Relaxed crystal structures

Bi25GaO39 (P1), relaxed in HSE06:
{"group": "P1", "cell": {"a": 8.934, "b": 9.007, "c": 14.444, "alpha": 90.66, "beta": 90.44, "gamma": 109.95}, "sites": [["Bi", "1a", 0, 0, 0], ["Bi", "1a", -0.008, 0.3303, 0.5172], ["Bi", "1a", 0.0358, 0.6774, 0.6698], ["Bi", "1a", 0.0959, 0.6287, 0.9198], ["Bi", "1a", 0.164, 0.8333, 0.1916], ["Bi", "1a", 0.2085, 0.2028, 0.3253], ["Bi", "1a", 0.2516, 0.0806, 0.5774], ["Bi", "1a", 0.2628, 0.7374, 0.4359], ["Bi", "1a", 0.2868, 0.4256, 0.7555], ["Bi", "1a", 0.3463, 0.0583, 0.8372], ["Bi", "1a", 0.3417, 0.3862, 0.0084], ["Bi", "1a", 0.449, 0.5968, 0.2328], ["Bi", "1a", 0.4958, 0.8315, 0.6721], ["Bi", "1a", 0.4921, 0.4828, 0.5017], ["Bi", "1a", 0.4982, 0.8428, 0.015], ["Bi", "1a", 0.542, 0.1887, 0.1642], ["Bi", "1a", 0.5958, 0.1304, 0.4128], ["Bi", "1a", 0.655, 0.3327, 0.6908], ["Bi", "1a", 0.7152, 0.6757, 0.8562], ["Bi", "1a", 0.7582, 0.2533, 0.9365], ["Bi", "1a", 0.8046, 0.9336, 0.2459], ["Bi", "1a", 0.8161, 0.8724, 0.5085], ["Bi", "1a", 0.8495, 0.5582, 0.341], ["Bi", "1a", 0.9146, 0.0855, 0.7402], ["Bi", "1a", 0.9929, 0.3687, 0.1563], ["Ga", "1a", 0.7709, 0.612, 0.0896], ["O", "1a", 0.0098, 0.1117, 0.2131], ["O", "1a", 0.0219, 0.6162, 0.4547], ["O", "1a", 0.091, 0.3287, 0.0338], ["O", "1a", 0.1567, 1.0145, 0.7064], ["O", "1a", 0.1812, 0.6689, 0.78], ["O", "1a", 0.2025, 0.1552, 0.9071], ["O", "1a", 0.2156, 0.6749, 0.2749], ["O", "1a", 0.2586, 0.7318, 0.5931], ["O", "1a", 0.2669, 0.8335, 0.9697], ["O", "1a", 0.2785, 0.3185, 0.5913], ["O", "1a", 0.2984, 0.3636, 0.2202], ["O", "1a", 0.3095, 0.0437, 0.2756], ["O", "1a", 0.3206, 0.5336, 0.4232], ["O", "1a", 0.3256, 0.5275, 0.8999], ["O", "1a", 0.3871, 0.6131, 0.0912], ["O", "1a", 0.4504, 0.2916, 0.4049], ["O", "1a", 0.4575, 0.3018, 0.7871], ["O", "1a", 0.4778, 0.9361, 0.1435], ["O", "1a", 0.4829, 0.1085, 0.6098], ["O", "1a", 0.4855, 0.5957, 0.7066], ["O", "1a", 0.5248, 0.1121, 0.9583], ["O", "1a", 0.5747, 0.8092, 0.5381], ["O", "1a", 0.6492, 0.5178, 0.1908], ["O", "1a", 0.6751, 0.5208, 0.9791], ["O", "1a", 0.696, 0.648, 0.4084], ["O", "1a", 0.6835, 0.1884, 0.278], ["O", "1a", 0.7089, 0.1721, 0.7726], ["O", "1a", 0.7647, 0.3334, 0.4669], ["O", "1a", 0.7697, 0.2324, 0.0923], ["O", "1a", 0.7981, 0.8271, 0.0945], ["O", "1a", 0.7646, 0.8602, 0.717], ["O", "1a", 0.8134, 0.5339, 0.7848], ["O", "1a", 0.8281, 0.0464, 0.9213], ["O", "1a", 0.8114, 0.0201, 0.4015], ["O", "1a", 0.888, 0.1086, 0.5903], ["O", "1a", 0.9599, 0.8023, 0.2862], ["O", "1a", 0.9588, 0.7987, 0.905], ["O", "1a", 0.971, 0.4293, 0.6435], ["O", "1a", 0.971, 0.5915, 0.1025]]}

BiGeTe3 (P-31m), relaxed in HSE06:
{"group": "P-31m", "cell": {"a": 7.372, "c": 7.76}, "sites": [["Bi", "2c", "1/3", "2/3", 0], ["Ge", "2e", 0, 0, 0.1553], ["Te", "6k", 0.3339, 0, 0.2575]]}

BiGeTe3 (P-31m), relaxed in HSEsol:
{"group": "P-31m", "cell": {"a": 7.297, "c": 7.24}, "sites": [["Bi", "2c", "1/3", "2/3", 0], ["Ge", "2e", 0, 0, 0.1654], ["Te", "6k", 0.3352, 0, 0.275]]}

Sr5Bi2O2 (P4/mmm), relaxed in HSE06:
{"group": "P4/mmm", "cell": {"a": 5.084, "c": 10.059}, "sites": [["Sr", "1a", 0, 0, 0], ["Sr", "4i", 0, 0.5, 0.2794], ["Bi", "1c", 0.5, 0.5, 0], ["Bi", "1d", 0.5, 0.5, 0.5], ["O", "2g", 0, 0, 0.2394]]}

Sr5Bi2O2 (Ima2), relaxed in HSE06:
{"group": "Ima2", "cell": {"a": 21.303, "b": 7.195, "c": 7.122}, "sites": [["Bi", "8c", 0.1126, 0.0025, 0.495], ["O", "4a", 0, 0, 0.0001], ["O", "4b", 0.25, 0.9251, 0.9673], ["Sr", "8c", 0.997, 0.2511, 0.2495], ["Sr", "8c", 0.1434, 0.0261, 0.0094], ["Sr", "4b", 0.25, 0.8601, 0.6368]]}

BiGeTe3 (R-3), relaxed in HSE06:
{"group": "R-3", "cell": {"a": 7.376, "c": 23.244}, "sites": [["Bi", "6c", 0, 0, 0.3333], ["Ge", "6c", 0, 0, 0.0518], ["Te", "18f", 0.3338, -0.0002, 0.0859]]}
